Relaxed structures from a DFT study of Os on Ru's site at the prismatic ⟨a⟩ edge dislocation in Ru (P63/mmc)

They can include metastable forms and reference structures, such as a clean host or a free molecule. Learned potentials proposed many of the starting structures, and made any amorphous part.

The defect in the dipole's cell (OsRu647), relaxed in PBEsol with the first 426 atoms held:
648
Lattice="36.5623 0 0 1.2785 27.9945 0 0 0 8.4954" pbc="T T T"
Ru 13.59 1.647 0.001
Ru 35.95 1.571 0.001
Ru 2.203 1.706 0.001
Ru 5.069 1.844 0.001
Ru 10.767 1.772 0.001
Ru 7.897 1.909 0.001
Ru 34.426 3.784 0.001
Ru 0.657 3.914 0.001
Ru 15.121 3.865 0.001
Ru 12.313 3.998 0.001
Ru 3.474 4.056 0.001
Ru 9.509 4.143 0.001
Ru 6.395 4.243 0.001
Ru 32.933 6.026 0.001
Ru 16.627 6.112 0.001
Ru 35.669 6.143 0.001
Ru 13.882 6.231 0.001
Ru 1.887 6.271 0.001
Ru 4.671 6.44 0
Ru 8.126 6.424 0.002
Ru 11.076 6.373 0.001
Ru 28.802 8.229 0.001
Ru 20.774 8.295 0.001
Ru 31.477 8.304 0.001
Ru 18.115 8.397 0.001
Ru 34.137 8.417 0.001
Ru 15.479 8.521 0.001
Ru 36.764 8.554 0.001
Ru 2.775 8.739 0.001
Ru 12.884 8.674 0.001
Ru 5.314 8.927 0
Ru 10.343 8.872 0.001
Ru 7.816 8.973 0
Ru 24.787 10.545 0.002
Ru 27.44 10.544 0.001
Ru 22.142 10.601 0.001
Ru 30.089 10.6 0.002
Ru 19.509 10.702 0.001
Ru 32.725 10.705 0.001
Ru 16.89 10.828 0.001
Ru 35.343 10.842 0.001
Ru 1.378 11.002 0.001
Ru 14.286 10.968 0.001
Ru 11.699 11.111 0
Ru 3.963 11.15 0
Ru 9.12 11.232 0
Ru 6.54 11.268 0
Ru 23.478 12.915 0.002
Ru 26.106 12.871 0.002
Ru 28.738 12.902 0.002
Ru 20.863 13.015 0.002
Ru 31.356 13.002 0.001
Ru 18.256 13.143 0.001
Ru 33.964 13.14 0.001
Ru 15.657 13.281 0.001
Ru 36.562 13.297 0.001
Ru 2.6 13.446 0.001
Ru 13.059 13.422 0.001
Ru 10.453 13.534 0
Ru 5.211 13.555 0
Ru 7.834 13.588 0
Ru 24.801 15.219 0.002
Ru 27.408 15.195 0.002
Ru 22.201 15.318 0.001
Ru 30.01 15.296 0.002
Ru 32.605 15.429 0.001
Ru 19.609 15.453 0.001
Ru 17.01 15.596 0.001
Ru 35.2 15.591 0.001
Ru 1.245 15.732 0.001
Ru 14.404 15.726 0.001
Ru 3.868 15.844 0.001
Ru 11.784 15.834 0.001
Ru 6.508 15.903 0
Ru 9.151 15.898 0
Ru 18.384 17.911 0.001
Ru 33.817 17.89 0.001
Ru 15.769 18.034 0.001
Ru 36.43 18.025 0.001
Ru 2.503 18.141 0.001
Ru 13.133 18.141 0.001
Ru 5.159 18.216 0.001
Ru 7.822 18.243 0
Ru 10.483 18.217 0.001
Ru 34.992 20.304 0.001
Ru 1.092 20.422 0.001
Ru 14.523 20.439 0.001
Ru 3.776 20.514 0.001
Ru 11.845 20.524 0.001
Ru 6.469 20.566 0.001
Ru 9.158 20.57 0.001
Ru 36.162 22.677 0.001
Ru 2.343 22.786 0.001
Ru 13.249 22.813 0.001
Ru 5.077 22.868 0.001
Ru 7.804 22.904 0.001
Ru 10.526 22.884 0.001
Ru 37.432 25.022 0.001
Ru 3.651 25.136 0.001
Ru 14.694 25.067 0.001
Ru 6.417 25.216 0.001
Ru 9.171 25.229 0.001
Ru 11.925 25.176 0.001
Ru 2.173 27.36 0.001
Ru 13.38 27.418 0.001
Ru 4.981 27.483 0.001
Ru 10.567 27.534 0.001
Ru 7.786 27.562 0.001
Ru 0.827 0.902 2.125
Ru 3.659 1.037 2.125
Ru 12.157 0.965 2.125
Ru 6.496 1.134 2.125
Ru 9.307 1.102 2.125
Ru 35.86 3.106 2.125
Ru 2.108 3.243 2.125
Ru 13.678 3.187 2.125
Ru 10.872 3.315 2.124
Ru 4.968 3.399 2.125
Ru 7.934 3.515 2.124
Ru 34.339 5.323 2.125
Ru 0.541 5.446 2.125
Ru 15.217 5.404 2.125
Ru 12.43 5.527 2.125
Ru 3.346 5.568 2.125
Ru 6.318 5.638 2.125
Ru 9.603 5.611 2.124
Ru 30.161 7.484 2.125
Ru 19.414 7.556 2.125
Ru 32.845 7.577 2.125
Ru 16.748 7.666 2.125
Ru 35.508 7.695 2.125
Ru 1.57 7.84 2.125
Ru 14.112 7.795 2.125
Ru 4.108 8.04 2.125
Ru 6.596 8.019 2.122
Ru 11.534 7.96 2.124
Ru 9.025 8.075 2.125
Ru 23.453 9.779 2.125
Ru 26.115 9.755 2.125
Ru 28.778 9.782 2.125
Ru 20.803 9.855 2.125
Ru 31.433 9.858 2.125
Ru 18.169 9.961 2.125
Ru 34.069 9.974 2.125
Ru 15.552 10.085 2.125
Ru 36.681 10.11 2.125
Ru 12.957 10.219 2.124
Ru 2.706 10.267 2.124
Ru 5.28 10.43 2.124
Ru 10.38 10.374 2.124
Ru 7.823 10.495 2.124
Ru 24.786 12.099 2.125
Ru 27.429 12.095 2.126
Ru 22.152 12.162 2.125
Ru 30.068 12.155 2.125
Ru 19.533 12.269 2.125
Ru 32.691 12.267 2.125
Ru 16.926 12.399 2.125
Ru 35.298 12.409 2.125
Ru 14.328 12.541 2.125
Ru 1.331 12.571 2.125
Ru 3.927 12.704 2.124
Ru 11.735 12.678 2.124
Ru 6.529 12.803 2.124
Ru 9.135 12.777 2.124
Ru 26.103 14.41 2.126
Ru 28.726 14.444 2.126
Ru 23.483 14.462 2.125
Ru 20.877 14.573 2.125
Ru 31.336 14.554 2.125
Ru 18.28 14.714 2.125
Ru 33.936 14.703 2.125
Ru 15.679 14.852 2.125
Ru 36.534 14.86 2.125
Ru 2.579 14.997 2.124
Ru 13.073 14.981 2.124
Ru 5.198 15.096 2.124
Ru 7.83 15.126 2.124
Ru 10.457 15.081 2.124
Ru 19.65 17.027 2.125
Ru 32.559 16.998 2.125
Ru 17.046 17.167 2.125
Ru 35.156 17.157 2.125
Ru 1.212 17.295 2.125
Ru 14.427 17.294 2.125
Ru 3.847 17.399 2.124
Ru 11.796 17.395 2.124
Ru 6.497 17.454 2.124
Ru 9.149 17.451 2.124
Ru 15.822 19.598 2.125
Ru 36.362 19.583 2.125
Ru 2.46 19.695 2.125
Ru 13.163 19.7 2.124
Ru 5.136 19.769 2.124
Ru 7.815 19.795 2.124
Ru 10.493 19.772 2.124
Ru 1.005 21.973 2.125
Ru 14.585 21.995 2.125
Ru 3.73 22.066 2.125
Ru 6.45 22.121 2.124
Ru 9.16 22.127 2.124
Ru 11.872 22.081 2.124
Ru 2.289 24.333 2.125
Ru 5.052 24.422 2.124
Ru 10.537 24.442 2.125
Ru 13.284 24.367 2.125
Ru 7.796 24.463 2.124
Ru 14.748 26.611 2.125
Ru 37.363 26.559 2.125
Ru 3.606 26.682 2.125
Ru 11.949 26.733 2.125
Ru 6.4 26.777 2.125
Ru 9.174 26.795 2.124
Ru 13.59 1.647 4.249
Ru 35.95 1.571 4.249
Ru 2.203 1.706 4.249
Ru 5.069 1.844 4.248
Ru 10.767 1.772 4.249
Ru 7.897 1.909 4.248
Ru 34.426 3.784 4.249
Ru 0.657 3.914 4.249
Ru 15.121 3.864 4.249
Ru 12.313 3.998 4.249
Ru 3.474 4.056 4.248
Ru 9.509 4.143 4.249
Ru 6.395 4.243 4.249
Ru 32.933 6.026 4.249
Ru 16.627 6.112 4.249
Ru 35.669 6.143 4.249
Ru 13.882 6.231 4.248
Ru 1.887 6.271 4.248
Ru 4.671 6.439 4.248
Ru 8.126 6.424 4.25
Ru 11.076 6.373 4.249
Ru 28.802 8.229 4.249
Ru 20.774 8.295 4.249
Ru 31.477 8.304 4.249
Ru 18.115 8.397 4.249
Ru 34.137 8.417 4.249
Ru 15.479 8.521 4.249
Ru 36.764 8.554 4.249
Ru 2.775 8.739 4.248
Ru 12.884 8.674 4.248
Ru 5.314 8.927 4.248
Ru 10.343 8.872 4.249
Ru 7.816 8.973 4.247
Ru 24.787 10.545 4.249
Ru 27.44 10.544 4.249
Ru 22.142 10.601 4.249
Ru 30.089 10.6 4.249
Ru 19.509 10.702 4.249
Ru 32.725 10.705 4.249
Ru 16.89 10.828 4.249
Ru 35.343 10.842 4.249
Ru 1.378 11.002 4.248
Ru 14.286 10.968 4.249
Ru 11.699 11.111 4.248
Ru 3.963 11.15 4.248
Ru 9.12 11.232 4.248
Ru 6.54 11.268 4.248
Ru 23.478 12.915 4.249
Ru 26.106 12.871 4.249
Ru 28.738 12.902 4.249
Ru 20.863 13.015 4.249
Ru 31.356 13.002 4.249
Ru 18.256 13.143 4.249
Ru 33.964 13.14 4.249
Ru 15.657 13.281 4.249
Ru 36.562 13.297 4.249
Ru 2.6 13.446 4.248
Ru 13.059 13.422 4.248
Ru 10.453 13.534 4.248
Ru 5.211 13.555 4.248
Ru 7.834 13.588 4.248
Ru 24.801 15.219 4.25
Ru 27.408 15.195 4.249
Ru 22.201 15.318 4.249
Ru 30.01 15.296 4.249
Ru 32.605 15.429 4.249
Ru 19.609 15.453 4.249
Ru 17.01 15.596 4.249
Ru 35.2 15.591 4.249
Ru 1.245 15.732 4.248
Ru 14.404 15.726 4.248
Ru 3.868 15.844 4.248
Ru 11.784 15.834 4.248
Ru 6.508 15.903 4.248
Ru 9.151 15.898 4.248
Ru 18.384 17.911 4.249
Ru 33.817 17.89 4.249
Ru 15.769 18.034 4.249
Ru 36.43 18.025 4.249
Ru 2.503 18.141 4.248
Ru 13.133 18.141 4.248
Ru 5.159 18.216 4.248
Ru 7.822 18.243 4.248
Ru 10.483 18.217 4.248
Ru 34.992 20.304 4.249
Ru 1.092 20.422 4.249
Ru 14.523 20.439 4.248
Ru 3.776 20.514 4.248
Ru 11.845 20.524 4.248
Ru 6.469 20.566 4.248
Ru 9.158 20.57 4.248
Ru 36.162 22.677 4.249
Ru 2.343 22.786 4.249
Ru 13.249 22.813 4.248
Ru 5.077 22.868 4.248
Ru 7.804 22.904 4.248
Ru 10.526 22.884 4.248
Ru 37.432 25.022 4.249
Ru 3.651 25.136 4.249
Ru 14.694 25.067 4.249
Ru 6.417 25.216 4.248
Ru 9.171 25.229 4.248
Ru 11.925 25.176 4.248
Ru 2.173 27.36 4.249
Ru 13.38 27.418 4.249
Ru 4.981 27.483 4.249
Ru 10.567 27.534 4.248
Ru 7.786 27.562 4.248
Ru 0.827 0.902 6.372
Ru 3.659 1.037 6.372
Ru 12.157 0.965 6.373
Ru 6.496 1.134 6.372
Ru 9.307 1.102 6.372
Ru 35.86 3.106 6.372
Ru 2.108 3.243 6.372
Ru 13.678 3.187 6.373
Ru 10.872 3.315 6.372
Ru 4.968 3.399 6.372
Ru 7.934 3.515 6.372
Ru 34.339 5.323 6.372
Ru 0.541 5.446 6.372
Ru 15.217 5.404 6.373
Ru 12.43 5.527 6.373
Ru 3.346 5.568 6.373
Ru 6.318 5.638 6.373
Ru 9.602 5.611 6.372
Ru 30.161 7.484 6.373
Ru 19.414 7.556 6.373
Ru 32.845 7.577 6.372
Ru 16.748 7.666 6.373
Ru 35.508 7.695 6.373
Ru 1.57 7.84 6.373
Ru 14.112 7.795 6.372
Ru 4.108 8.04 6.372
Ru 6.596 8.019 6.37
Ru 11.534 7.96 6.372
Ru 9.025 8.075 6.372
Ru 23.453 9.779 6.373
Ru 26.115 9.755 6.373
Ru 28.778 9.782 6.373
Ru 20.803 9.855 6.373
Ru 31.433 9.858 6.373
Ru 18.169 9.961 6.373
Ru 34.069 9.974 6.373
Ru 15.552 10.085 6.372
Ru 36.681 10.11 6.372
Ru 12.957 10.219 6.372
Ru 2.706 10.267 6.372
Ru 5.28 10.43 6.371
Ru 10.38 10.374 6.372
Ru 7.823 10.495 6.371
Ru 24.786 12.099 6.373
Ru 27.429 12.095 6.373
Ru 22.152 12.162 6.373
Ru 30.068 12.155 6.373
Ru 19.533 12.269 6.373
Ru 32.691 12.267 6.373
Ru 16.926 12.399 6.372
Ru 35.298 12.409 6.372
Ru 14.328 12.541 6.372
Ru 1.331 12.571 6.372
Ru 3.927 12.704 6.372
Ru 11.735 12.678 6.372
Ru 6.529 12.803 6.371
Ru 9.135 12.777 6.371
Ru 26.103 14.41 6.373
Ru 28.726 14.444 6.373
Ru 23.483 14.462 6.373
Ru 20.877 14.573 6.373
Ru 31.336 14.554 6.373
Ru 18.28 14.714 6.372
Ru 33.936 14.703 6.373
Ru 15.679 14.852 6.372
Ru 36.534 14.86 6.372
Ru 2.579 14.997 6.372
Ru 13.073 14.981 6.372
Ru 5.198 15.096 6.371
Ru 7.83 15.126 6.372
Ru 10.457 15.081 6.371
Ru 19.65 17.027 6.373
Ru 32.559 16.998 6.373
Ru 17.046 17.167 6.372
Ru 35.156 17.157 6.373
Ru 1.212 17.295 6.372
Ru 14.427 17.294 6.372
Ru 3.847 17.399 6.372
Ru 11.796 17.395 6.372
Ru 6.497 17.454 6.372
Ru 9.149 17.451 6.372
Ru 15.822 19.598 6.372
Ru 36.362 19.583 6.372
Ru 2.46 19.695 6.372
Ru 13.163 19.7 6.372
Ru 5.136 19.769 6.372
Ru 7.815 19.795 6.372
Ru 10.493 19.772 6.372
Ru 1.005 21.973 6.372
Ru 14.585 21.995 6.372
Ru 3.73 22.066 6.372
Ru 6.45 22.121 6.372
Ru 9.16 22.127 6.372
Ru 11.872 22.081 6.372
Ru 2.289 24.333 6.372
Ru 5.052 24.422 6.372
Ru 10.537 24.442 6.372
Ru 13.284 24.367 6.372
Ru 7.796 24.463 6.372
Ru 14.748 26.611 6.372
Ru 37.363 26.559 6.372
Ru 3.606 26.682 6.372
Ru 11.949 26.733 6.372
Ru 6.4 26.777 6.372
Ru 9.174 26.795 6.372
Ru 27.539 1.22 0.002
Ru 21.991 1.261 0.002
Ru 30.332 1.316 0.001
Ru 19.191 1.384 0.001
Ru 33.14 1.441 0.001
Ru 16.395 1.511 0.001
Ru 26.142 3.534 0.001
Ru 20.653 3.629 0.001
Ru 23.401 3.554 0.001
Ru 28.888 3.576 0.001
Ru 17.89 3.741 0.001
Ru 31.65 3.666 0.001
Ru 22.066 5.915 0.001
Ru 24.777 5.87 0.001
Ru 27.488 5.877 0.001
Ru 30.207 5.932 0.001
Ru 19.353 6 0.001
Ru 23.445 8.224 0.001
Ru 26.122 8.202 0.001
Ru 26.113 17.5 0.002
Ru 23.556 17.621 0.002
Ru 28.655 17.57 0.002
Ru 31.23 17.733 0.002
Ru 20.979 17.775 0.001
Ru 24.909 19.921 0.001
Ru 22.401 20.034 0.002
Ru 27.336 19.977 0.005
Ru 29.827 19.959 0
Ru 19.824 20.2 0.001
Ru 32.366 20.16 0.001
Ru 17.189 20.329 0.001
Ru 24.331 22.384 0.001
Ru 27.64 22.351 0
Ru 30.599 22.43 0.002
Ru 21.506 22.468 0.002
Ru 18.72 22.591 0.001
Ru 33.4 22.553 0.001
Ru 15.981 22.707 0.001
Ru 26.011 24.473 0.007
Ru 23.061 24.68 0
Ru 20.26 24.808 0.001
Ru 31.835 24.757 0.001
Ru 17.466 24.945 0.001
Ru 34.643 24.894 0.001
Ru 24.634 26.89 0.003
Ru 27.442 26.86 0.003
Ru 21.782 27.03 0.002
Ru 30.281 26.961 0.002
Ru 33.114 27.098 0.001
Ru 18.981 27.157 0.001
Ru 35.923 27.228 0.001
Ru 16.176 27.291 0.001
Ru 26.147 0.435 2.125
Ru 23.378 0.461 2.125
Ru 28.958 0.515 2.125
Ru 20.561 0.577 2.125
Ru 31.766 0.639 2.125
Ru 17.764 0.704 2.125
Ru 14.957 0.839 2.125
Ru 34.579 0.771 2.125
Ru 22.014 2.821 2.125
Ru 24.768 2.768 2.125
Ru 27.524 2.783 2.125
Ru 19.246 2.928 2.125
Ru 30.288 2.863 2.125
Ru 33.071 2.978 2.125
Ru 16.472 3.05 2.125
Ru 23.413 5.113 2.125
Ru 26.135 5.093 2.125
Ru 28.861 5.129 2.125
Ru 20.689 5.182 2.125
Ru 31.596 5.213 2.125
Ru 17.957 5.288 2.125
Ru 24.78 7.427 2.125
Ru 27.47 7.432 2.125
Ru 22.093 7.473 2.125
Ru 27.396 16.729 2.126
Ru 24.815 16.764 2.126
Ru 22.237 16.884 2.125
Ru 29.972 16.85 2.126
Ru 26.119 19.023 2.127
Ru 23.592 19.123 2.125
Ru 28.621 19.073 2.126
Ru 21.052 19.321 2.125
Ru 31.16 19.263 2.125
Ru 33.734 19.445 2.125
Ru 18.457 19.473 2.125
Ru 22.857 21.619 2.125
Ru 25.808 21.571 2.12
Ru 29.285 21.555 2.126
Ru 32.056 21.729 2.125
Ru 20.053 21.764 2.125
Ru 17.31 21.883 2.125
Ru 34.833 21.856 2.125
Ru 27.553 23.754 2.124
Ru 24.427 23.854 2.125
Ru 30.466 23.946 2.125
Ru 21.626 23.997 2.124
Ru 18.817 24.13 2.125
Ru 33.285 24.085 2.125
Ru 36.076 24.215 2.125
Ru 16.048 24.254 2.125
Os 26.044 26.082 2.125
Ru 28.866 26.15 2.125
Ru 23.175 26.22 2.124
Ru 20.348 26.348 2.125
Ru 31.741 26.294 2.125
Ru 34.551 26.429 2.125
Ru 17.544 26.484 2.125
Ru 27.539 1.22 4.248
Ru 21.991 1.261 4.248
Ru 30.332 1.316 4.249
Ru 19.191 1.384 4.249
Ru 33.139 1.441 4.249
Ru 16.396 1.511 4.249
Ru 26.142 3.534 4.249
Ru 20.654 3.629 4.249
Ru 23.401 3.554 4.249
Ru 28.888 3.576 4.249
Ru 17.89 3.741 4.249
Ru 31.65 3.666 4.249
Ru 22.066 5.915 4.249
Ru 24.777 5.87 4.249
Ru 27.488 5.877 4.249
Ru 30.207 5.932 4.249
Ru 19.353 6 4.249
Ru 23.445 8.224 4.249
Ru 26.122 8.202 4.249
Ru 26.113 17.5 4.25
Ru 23.556 17.621 4.25
Ru 28.655 17.57 4.25
Ru 31.23 17.733 4.249
Ru 20.979 17.775 4.249
Ru 24.909 19.922 4.248
Ru 22.401 20.034 4.25
Ru 29.827 19.959 4.248
Ru 19.824 20.199 4.249
Ru 32.366 20.16 4.249
Ru 17.189 20.329 4.249
Ru 24.331 22.384 4.249
Ru 27.639 22.351 4.248
Ru 30.599 22.43 4.248
Ru 21.506 22.468 4.248
Ru 18.72 22.591 4.249
Ru 33.4 22.553 4.249
Ru 15.981 22.707 4.249
Ru 26.011 24.473 4.244
Ru 28.976 24.599 4.25
Ru 20.26 24.808 4.248
Ru 31.835 24.757 4.248
Ru 17.466 24.945 4.249
Ru 34.643 24.894 4.249
Ru 24.634 26.891 4.246
Ru 27.442 26.861 4.247
Ru 21.782 27.03 4.248
Ru 30.28 26.961 4.248
Ru 33.114 27.098 4.249
Ru 18.981 27.157 4.249
Ru 35.923 27.228 4.249
Ru 16.176 27.291 4.249
Ru 24.765 1.205 4.251
Ru 27.336 19.977 4.252
Ru 23.061 24.68 4.25
Ru 26.151 0.435 6.372
Ru 23.374 0.462 6.373
Ru 28.958 0.515 6.373
Ru 20.56 0.577 6.372
Ru 31.766 0.64 6.372
Ru 17.764 0.704 6.372
Ru 14.958 0.839 6.372
Ru 34.579 0.771 6.373
Ru 22.014 2.82 6.373
Ru 24.768 2.769 6.373
Ru 27.523 2.782 6.373
Ru 19.246 2.928 6.372
Ru 30.288 2.863 6.373
Ru 33.071 2.978 6.373
Ru 16.472 3.05 6.373
Ru 23.413 5.112 6.373
Ru 26.135 5.093 6.373
Ru 28.861 5.13 6.373
Ru 20.689 5.183 6.373
Ru 31.595 5.213 6.373
Ru 17.957 5.288 6.372
Ru 24.78 7.427 6.373
Ru 27.47 7.432 6.373
Ru 22.093 7.473 6.373
Ru 27.396 16.729 6.374
Ru 24.816 16.764 6.373
Ru 22.237 16.884 6.373
Ru 29.972 16.85 6.373
Ru 26.119 19.024 6.374
Ru 23.592 19.123 6.372
Ru 28.621 19.073 6.373
Ru 21.052 19.321 6.373
Ru 31.16 19.262 6.373
Ru 33.734 19.445 6.373
Ru 18.457 19.473 6.373
Ru 22.859 21.621 6.372
Ru 25.81 21.575 6.37
Ru 29.285 21.556 6.373
Ru 32.056 21.73 6.373
Ru 20.054 21.764 6.373
Ru 17.31 21.883 6.372
Ru 34.833 21.856 6.373
Ru 27.556 23.752 6.372
Ru 24.424 23.853 6.372
Ru 30.467 23.944 6.373
Ru 21.625 23.996 6.372
Ru 18.817 24.13 6.372
Ru 33.284 24.086 6.373
Ru 36.076 24.215 6.372
Ru 16.048 24.254 6.372
Ru 26.044 26.08 6.372
Ru 23.171 26.222 6.372
Ru 28.872 26.152 6.372
Ru 20.349 26.348 6.372
Ru 31.738 26.294 6.372
Ru 34.552 26.429 6.373
Ru 17.544 26.484 6.372
Ru 24.765 1.205 8.494
Ru 28.977 24.599 8.494
